Relaxed structures: R-3 MgPdF6(01-12) on 4H SiC(11-20)

2 cells of MgPdF6(01-12) on 1 of SiC(11-20), with [01-1-1] along [1-100]; the film is strained by +3.5% and +0.3% in the plane and +0.0% along its normal. The learned potential PET-MAD placed the film on the substrate, for up to three pairs of terminations. DFT then relaxed up to 6 Å on each side of the interface, with the rest of the substrate held and the rest of the film rigid, and the same atoms of each slab alone.

The interface (48 C, 72 F, 12 Mg, 12 Pd and 48 Si atoms), relaxed in r2SCAN+rVV10:
192
Lattice="5.3243 0 0 0 10.0628 0 0 0 53.76" pbc="T T F"
C 2.645 1.851 6.675
C 2.679 6.88 6.679
C 0.902 4.351 6.756
C 4.418 9.383 6.758
Si 2.85 0.123 6.917
Si 1.081 2.62 6.944
Si 2.468 5.153 6.92
Si 4.242 7.652 6.946
C 5.302 1.866 8.213
Si 3.545 2.509 8.166
C 3.55 4.388 8.21
Si 5.302 5.022 8.191
C 0.02 6.898 8.213
Si 1.777 7.544 8.166
C 1.769 9.423 8.21
Si 0.018 10.053 8.194
C 2.658 6.919 9.749
C 2.665 1.886 9.751
Si 0.885 2.518 9.781
C 0.871 4.41 9.762
Si 2.649 5.029 9.777
Si 4.438 7.549 9.781
C 4.45 9.441 9.765
Si 2.672 10.06 9.777
C 5.322 1.882 11.302
Si 3.547 2.513 11.295
C 3.547 4.406 11.299
Si 5.322 5.027 11.301
C 0.002 6.913 11.302
Si 1.776 7.545 11.295
C 1.777 9.437 11.299
Si 0.002 10.059 11.301
C 2.662 1.884 12.836
Si 0.887 2.515 12.836
C 0.887 4.407 12.836
Si 2.662 5.03 12.836
C 2.662 6.916 12.836
Si 4.437 7.546 12.836
C 4.437 9.438 12.836
Si 2.662 10.062 12.836
C 0 1.884 14.373
Si 3.549 2.515 14.373
C 3.549 4.407 14.373
Si 0 5.03 14.373
C 0 6.916 14.373
Si 1.775 7.546 14.373
C 1.775 9.438 14.373
Si 0 10.062 14.373
C 2.662 1.884 15.91
Si 0.887 2.515 15.91
C 0.887 4.407 15.91
Si 2.662 5.03 15.91
C 2.662 6.916 15.91
Si 4.437 7.546 15.91
C 4.437 9.438 15.91
Si 2.662 10.062 15.91
C 0 1.884 17.447
Si 3.549 2.515 17.447
C 3.549 4.407 17.447
Si 0 5.03 17.447
C 0 6.916 17.447
Si 1.775 7.546 17.447
C 1.775 9.438 17.447
Si 0 10.062 17.447
C 2.662 1.883 18.983
Si 0.889 2.514 18.984
C 0.886 4.406 18.984
Si 2.66 5.031 18.98
C 2.666 6.916 18.983
Si 4.44 7.546 18.989
C 4.443 9.438 18.997
Si 2.667 10.061 18.985
C 5.315 1.876 20.513
Si 3.54 2.513 20.529
C 3.545 4.402 20.5
Si 5.322 5.022 20.53
C 0.018 6.912 20.519
Si 1.796 7.545 20.534
C 1.789 9.435 20.515
Si 0.009 10.052 20.551
C 2.646 1.869 22.062
Si 0.88 2.503 22.078
C 0.894 4.39 22.065
Si 2.669 5.03 22.074
C 2.696 6.906 22.061
Si 4.471 7.532 22.104
C 4.448 9.426 22.116
Si 2.661 10.056 22.096
C 5.192 1.786 23.437
C 3.625 4.338 23.443
C 0.167 6.803 23.46
C 1.698 9.358 23.469
Si 3.531 2.542 23.593
Si 5.284 4.998 23.617
Si 1.829 7.559 23.618
Si 0.06 10.055 23.689
F 2.738 7.033 24.816
F 2.759 1.988 24.867
F 0.65 4.381 24.914
F 4.67 9.556 25.043
F 1.633 0.144 26.928
F 1.161 2.619 26.944
F 1.18 7.68 26.87
F 1.645 5.197 27.062
Pd 2.738 1.619 27.569
Pd 2.746 6.685 27.592
Mg 0.168 9.191 27.595
Mg 0.18 4.139 27.654
F 3.868 3.208 27.795
F 3.877 8.254 27.825
F 4.264 0.571 28.581
F 4.247 5.599 28.613
F 1.369 9.18 29.148
F 1.384 4.153 29.171
F 0.618 1.816 30.296
F 3.226 2.487 30.348
F 0.618 6.847 30.294
F 3.226 7.522 30.351
Mg 4.268 0.834 30.727
Mg 4.266 5.868 30.733
Pd 1.598 3.368 30.866
Pd 1.596 8.402 30.858
F 5.288 4.223 31.345
F 2.577 4.941 31.342
F 5.288 9.254 31.345
F 2.577 9.973 31.342
F 4.462 1.57 32.646
F 1.828 2.643 32.592
F 4.462 6.601 32.646
F 1.828 7.674 32.592
F 3.714 4.304 33.891
F 1.002 5.024 33.893
F 3.714 9.335 33.891
F 1.002 10.056 33.893
Pd 4.692 0.848 34.405
Mg 2.031 3.364 34.404
Pd 4.692 5.88 34.405
Mg 2.031 8.396 34.404
F 3.058 1.707 34.918
F 0.346 2.425 34.914
F 3.058 6.739 34.918
F 0.346 7.457 34.914
F 4.922 0.127 36.164
F 2.232 4.085 36.218
F 4.922 5.158 36.164
F 2.232 9.117 36.218
F 1.484 1.788 37.463
F 4.096 2.508 37.465
F 1.484 6.82 37.463
F 4.096 7.54 37.465
Mg 5.125 0.849 37.977
Pd 2.462 3.364 37.977
Mg 5.125 5.88 37.977
Pd 2.462 8.396 37.977
F 0.828 4.223 38.49
F 3.441 4.941 38.486
F 0.828 9.254 38.49
F 3.441 9.973 38.486
F 2.692 2.643 39.736
F 2.692 7.674 39.736
F 0.002 1.57 39.79
F 0.002 6.601 39.79
F 4.578 4.304 41.035
F 1.866 5.024 41.037
F 4.578 9.335 41.035
F 1.866 10.056 41.037
Pd 0.226 0.846 41.541
Pd 0.226 5.877 41.541
Mg 2.889 3.375 41.586
Mg 2.889 8.407 41.586
F 3.926 1.72 42.084
F 1.213 2.402 42.093
F 3.926 6.752 42.084
F 1.213 7.434 42.093
F 0.439 0.086 43.285
F 0.439 5.117 43.285
F 3.076 4.065 43.43
F 3.076 9.097 43.43
F 2.212 1.851 44.82
F 4.881 2.479 44.798
F 2.212 6.883 44.82
F 4.881 7.511 44.798
Mg 0.563 0.807 45.055
Mg 0.563 5.839 45.055
Pd 3.254 3.402 45.272
Pd 3.254 8.434 45.272
F 4.29 4.957 45.743
F 4.29 9.989 45.743
F 1.645 4.348 45.757
F 1.645 9.379 45.757
F 3.428 2.76 47.011
F 3.428 7.791 47.011

The strained slab of R-3 MgPdF6(01-12) alone (72 F, 12 Mg and 12 Pd atoms), relaxed in r2SCAN+rVV10:
96
Lattice="5.3243 0 0 0 10.0628 0 0 0 35.84" pbc="T T F"
F 3.742 1.436 7.111
F 3.742 6.467 7.111
F 2.873 4.284 8.387
F 0.193 4.895 8.372
F 2.873 9.316 8.387
F 0.193 9.927 8.372
Pd 3.909 0.804 8.851
Pd 3.909 5.836 8.851
Mg 1.266 3.39 9.049
Mg 1.266 8.421 9.049
F 2.284 1.731 9.305
F 4.949 2.359 9.294
F 2.284 6.762 9.305
F 4.949 7.39 9.294
F 4.097 0.146 10.689
F 4.097 5.178 10.689
F 1.409 4.103 10.827
F 1.409 9.134 10.827
F 0.636 1.8 12.026
F 3.244 2.481 12.04
F 0.636 6.831 12.026
F 3.244 7.512 12.04
Mg 4.282 0.821 12.518
Mg 4.282 5.852 12.518
Pd 1.621 3.354 12.57
Pd 1.621 8.385 12.57
F 5.307 4.207 13.074
F 2.595 4.925 13.07
F 5.307 9.238 13.074
F 2.595 9.956 13.07
F 1.847 2.626 14.32
F 1.847 7.658 14.32
F 4.481 1.554 14.374
F 4.481 6.585 14.374
F 3.733 4.288 15.619
F 1.021 5.008 15.621
F 3.733 9.319 15.619
F 1.021 10.039 15.621
Pd 4.711 0.832 16.133
Mg 2.05 3.348 16.132
Pd 4.711 5.864 16.133
Mg 2.05 8.38 16.132
F 3.077 1.691 16.646
F 0.365 2.409 16.642
F 3.077 6.722 16.646
F 0.365 7.441 16.642
F 4.941 0.111 17.892
F 2.251 4.069 17.946
F 4.941 5.142 17.892
F 2.251 9.101 17.946
F 1.503 1.772 19.191
F 4.115 2.492 19.193
F 1.503 6.804 19.191
F 4.115 7.524 19.193
Mg 5.144 0.833 19.705
Pd 2.481 3.348 19.705
Mg 5.144 5.864 19.705
Pd 2.481 8.379 19.705
F 0.847 4.207 20.218
F 3.459 4.925 20.214
F 0.847 9.238 20.218
F 3.459 9.956 20.214
F 0.021 1.554 21.518
F 2.711 2.626 21.464
F 0.021 6.585 21.518
F 2.711 7.658 21.464
F 4.597 4.288 22.763
F 1.884 5.008 22.765
F 4.597 9.319 22.763
F 1.884 10.039 22.765
Pd 0.245 0.83 23.269
Mg 2.908 3.359 23.314
Pd 0.245 5.861 23.269
Mg 2.908 8.39 23.314
F 3.945 1.704 23.812
F 1.232 2.386 23.821
F 3.945 6.736 23.812
F 1.232 7.418 23.821
F 0.458 0.07 25.013
F 0.458 5.101 25.013
F 3.094 4.049 25.158
F 3.094 9.08 25.158
F 2.231 1.835 26.548
F 4.9 2.463 26.526
F 2.231 6.867 26.548
F 4.9 7.495 26.526
Mg 0.582 0.791 26.783
Mg 0.582 5.823 26.783
Pd 3.273 3.386 27
Pd 3.273 8.418 27
F 1.663 4.332 27.485
F 4.309 4.941 27.471
F 1.663 9.363 27.485
F 4.309 9.973 27.471
F 3.447 2.744 28.738
F 3.447 7.775 28.738
